Relaxed structures: Fm-3m Rh(110) on P63/m Nb3Te4(10-10)

4 cells of Rh(110) on 1 of Nb3Te4(10-10), with [001] along [0001]; the film is strained by +0.2% and −3.9% in the plane and +1.9% along its normal. The learned potential PET-MAD placed the film on the substrate, for up to three pairs of terminations. DFT then relaxed up to 6 Å on each side of the interface, with the rest of the substrate held and the rest of the film rigid, and the same atoms of each slab alone.

The interface (12 Nb, 36 Rh and 16 Te atoms), relaxed in r2SCAN+rVV10:
64
Lattice="3.6482 0 0 0 10.7519 0 0 0 43.2" pbc="T T F"
Te 2.739 1.991 7.127
Te 0.913 5.29 7.444
Te 0.913 9.3 7.631
Nb 2.737 7.309 8.363
Nb 0.913 1.357 9.095
Nb 2.736 3.821 9.208
Nb 0.91 8.433 10.324
Te 2.737 10.644 10.763
Te 2.734 6.372 10.921
Te 0.913 3.154 11.209
Nb 0.912 0.667 12.908
Te 0.912 8.653 13.249
Te 2.736 2.099 14.452
Nb 2.736 10.085 14.793
Te 2.736 7.535 16.388
Te 0.912 0 16.954
Te 0.912 4.258 16.989
Nb 2.736 2.205 17.458
Nb 0.912 6.914 18.4
Nb 2.736 9.214 18.613
Nb 0.912 3.13 19.544
Te 2.736 1.103 20.029
Te 2.736 5.36 20.066
Te 0.912 8.622 20.614
Nb 0.912 6.105 22.109
Te 0.911 3.213 22.587
Te 2.735 7.848 23.746
Nb 2.735 4.797 24.003
Rh 0.911 6.31 25.083
Rh 0.911 3.501 25.311
Rh 0.911 9.039 25.319
Rh 0.911 0.912 25.406
Rh 2.735 4.973 26.608
Rh 2.735 2.207 26.711
Rh 2.735 7.673 26.74
Rh 2.735 10.323 26.658
Rh 0.911 3.613 27.999
Rh 0.911 6.285 27.991
Rh 0.911 0.915 28.074
Rh 0.911 8.998 28.06
Rh 2.735 2.282 29.404
Rh 2.735 4.957 29.411
Rh 2.735 7.626 29.396
Rh 2.735 10.32 29.394
Rh 0.911 0.919 30.767
Rh 0.911 3.607 30.767
Rh 0.911 6.295 30.767
Rh 0.911 8.983 30.767
Rh 2.735 2.263 32.08
Rh 2.735 4.95 32.08
Rh 2.735 7.638 32.08
Rh 2.735 10.326 32.08
Rh 0.912 0.919 33.468
Rh 0.912 3.607 33.468
Rh 0.912 6.295 33.468
Rh 0.912 8.983 33.468
Rh 2.737 2.26 34.846
Rh 2.737 4.948 34.846
Rh 2.737 7.636 34.846
Rh 2.737 10.324 34.846
Rh 0.913 0.916 36.093
Rh 0.913 3.604 36.093
Rh 0.913 6.292 36.093
Rh 0.913 8.98 36.093

The slab of P63/m Nb3Te4(10-10) alone (12 Nb and 16 Te atoms), relaxed in r2SCAN+rVV10:
28
Lattice="3.6482 0 0 0 10.7519 0 0 0 30.24" pbc="T T F"
Te 2.739 1.991 6.731
Te 0.913 5.29 7.047
Te 0.913 9.3 7.235
Nb 2.737 7.309 7.967
Nb 0.913 1.357 8.699
Nb 2.736 3.821 8.812
Nb 0.91 8.433 9.928
Te 2.737 10.644 10.367
Te 2.734 6.372 10.525
Te 0.913 3.154 10.813
Nb 0.912 0.667 12.512
Te 0.912 8.653 12.853
Te 2.736 2.099 14.056
Nb 2.736 10.085 14.397
Te 2.736 7.535 15.992
Te 0.912 0 16.558
Te 0.912 4.258 16.593
Nb 2.736 2.205 17.062
Nb 0.912 6.914 18.004
Nb 2.736 9.214 18.216
Nb 0.912 3.176 19.161
Te 2.736 1.135 19.642
Te 2.736 5.387 19.674
Te 0.912 8.616 20.227
Nb 0.912 6.098 21.903
Te 0.911 3.263 22.215
Nb 2.735 4.84 23.542
Te 2.737 7.518 23.533

The strained slab of Fm-3m Rh(110) alone (36 Rh atoms), relaxed in r2SCAN+rVV10:
36
Lattice="3.6482 0 0 0 10.7519 0 0 0 24" pbc="T T F"
Rh 0.908 0.951 6.671
Rh 0.908 3.639 6.671
Rh 0.908 6.327 6.671
Rh 0.908 9.015 6.671
Rh 2.733 2.296 7.922
Rh 2.733 4.984 7.922
Rh 2.733 7.671 7.922
Rh 2.733 10.36 7.922
Rh 0.908 0.952 9.281
Rh 0.908 3.64 9.281
Rh 0.908 6.328 9.281
Rh 0.908 9.016 9.281
Rh 2.732 2.296 10.668
Rh 2.732 4.984 10.668
Rh 2.732 7.672 10.668
Rh 2.732 10.36 10.668
Rh 0.908 0.952 12.012
Rh 0.908 3.64 12.012
Rh 0.908 6.328 12.012
Rh 0.908 9.016 12.012
Rh 2.732 2.296 13.325
Rh 2.732 4.984 13.325
Rh 2.732 7.672 13.325
Rh 2.732 10.36 13.325
Rh 0.909 0.952 14.713
Rh 0.909 3.64 14.713
Rh 0.909 6.328 14.713
Rh 0.909 9.016 14.713
Rh 2.734 2.293 16.091
Rh 2.734 4.981 16.091
Rh 2.734 7.669 16.091
Rh 2.734 10.357 16.091
Rh 0.911 0.949 17.338
Rh 0.911 3.637 17.338
Rh 0.911 6.325 17.338
Rh 0.911 9.013 17.338

The interface (12 Nb, 36 Rh and 16 Te atoms), relaxed in r2SCAN+rVV10:
64
Lattice="3.6482 0 0 0 10.7519 0 0 0 43.2" pbc="T T F"
Te 0.914 3.239 6.984
Nb 0.912 5.915 6.98
Te 2.735 7.57 8.245
Nb 2.739 4.706 8.618
Te 2.735 2.136 10.247
Te 0.914 5.372 10.809
Te 0.913 9.61 10.824
Nb 2.735 7.571 11.308
Nb 0.912 1.538 12.255
Nb 2.736 3.838 12.467
Nb 0.912 8.547 13.41
Te 2.736 0 13.913
Te 2.736 6.494 13.879
Te 0.912 3.217 14.48
Nb 0.912 0.667 16.074
Te 0.912 8.653 16.416
Te 2.736 2.099 17.618
Nb 2.736 10.085 17.96
Te 2.736 7.381 19.46
Te 0.912 0.062 20.058
Te 0.912 4.216 20.206
Nb 2.736 2.194 20.775
Nb 0.912 6.803 21.489
Nb 2.736 9.236 21.501
Nb 0.91 3.327 22.84
Te 2.734 1.168 23.401
Te 0.912 8.726 23.412
Te 2.735 5.457 23.58
Rh 0.909 1.679 25.256
Rh 0.908 4.38 25.397
Rh 0.908 7.06 25.426
Rh 0.908 9.788 25.644
Rh 2.732 3.042 26.735
Rh 2.732 0.39 26.84
Rh 2.732 5.702 26.842
Rh 2.732 8.405 26.852
Rh 0.908 1.72 28.136
Rh 0.908 7.055 28.145
Rh 0.908 4.365 28.16
Rh 0.908 9.768 28.21
Rh 2.732 0.364 29.542
Rh 2.732 3.037 29.518
Rh 2.732 5.714 29.533
Rh 2.732 8.407 29.542
Rh 0.908 1.694 30.899
Rh 0.908 4.382 30.899
Rh 0.908 7.07 30.899
Rh 0.908 9.758 30.899
Rh 2.732 0.35 32.212
Rh 2.732 3.038 32.212
Rh 2.732 5.726 32.212
Rh 2.732 8.414 32.212
Rh 0.909 1.694 33.6
Rh 0.909 4.382 33.6
Rh 0.909 7.07 33.6
Rh 0.909 9.758 33.6
Rh 2.734 0.347 34.979
Rh 2.734 3.035 34.979
Rh 2.734 5.723 34.979
Rh 2.734 8.411 34.979
Rh 0.911 1.691 36.225
Rh 0.911 4.379 36.225
Rh 0.911 7.067 36.225
Rh 0.911 9.755 36.225

The slab of P63/m Nb3Te4(10-10) alone (12 Nb and 16 Te atoms), relaxed in r2SCAN+rVV10:
28
Lattice="3.6482 0 0 0 10.7519 0 0 0 30.24" pbc="T T F"
Te 0.914 3.239 6.744
Nb 0.912 5.915 6.74
Te 2.735 7.57 8.006
Nb 2.739 4.706 8.379
Te 2.735 2.136 10.008
Te 0.914 5.372 10.57
Te 0.913 9.61 10.585
Nb 2.735 7.571 11.069
Nb 0.912 1.538 12.016
Nb 2.736 3.838 12.228
Nb 0.912 8.547 13.171
Te 2.736 6.494 13.64
Te 2.736 0 13.674
Te 0.912 3.217 14.241
Nb 0.912 0.667 15.835
Te 0.912 8.653 16.177
Te 2.736 2.099 17.379
Nb 2.736 10.085 17.72
Te 2.737 7.639 19.439
Te 0.913 4.402 19.721
Te 0.913 0.1 19.883
Nb 2.737 2.334 20.293
Nb 0.913 6.923 21.441
Nb 2.737 9.393 21.581
Nb 0.913 3.422 22.278
Te 2.737 1.415 22.974
Te 2.737 5.443 23.169
Te 0.913 8.689 23.563
